Relaxed crystal structures

Hg2CdTe2S (Cmc21), relaxed in r2SCAN+rVV10:
{"group": "Cmc2_1", "cell": {"a": 13.361, "b": 7.68, "c": 7.307}, "sites": [["Hg", "8b", 0.1575, 0.1805, 0], ["Cd", "4a", 0, 0.3595, 0.4562], ["Te", "8b", 0.1608, 0.1709, 0.6125], ["S", "4a", 0, 0.3436, 0.1097]]}

CdTe (F-43m), relaxed in HSEsol:
{"group": "F-43m", "cell": {"a": 6.477}, "sites": [["Cd", "4a", 0, 0, 0], ["Te", "4c", 0.25, 0.25, 0.25]]}

Hg2CdTe2S (Imm2), relaxed in r2SCAN+rVV10:
{"group": "Imm2", "cell": {"a": 4.465, "b": 13.4, "c": 6.272}, "sites": [["Cd", "2a", 0, 0, 0], ["S", "2b", 0, 0.5, 0.7051], ["Hg", "4d", 0, 0.3459, 0.9474], ["Te", "4d", 0, 0.164, 0.7173]]}
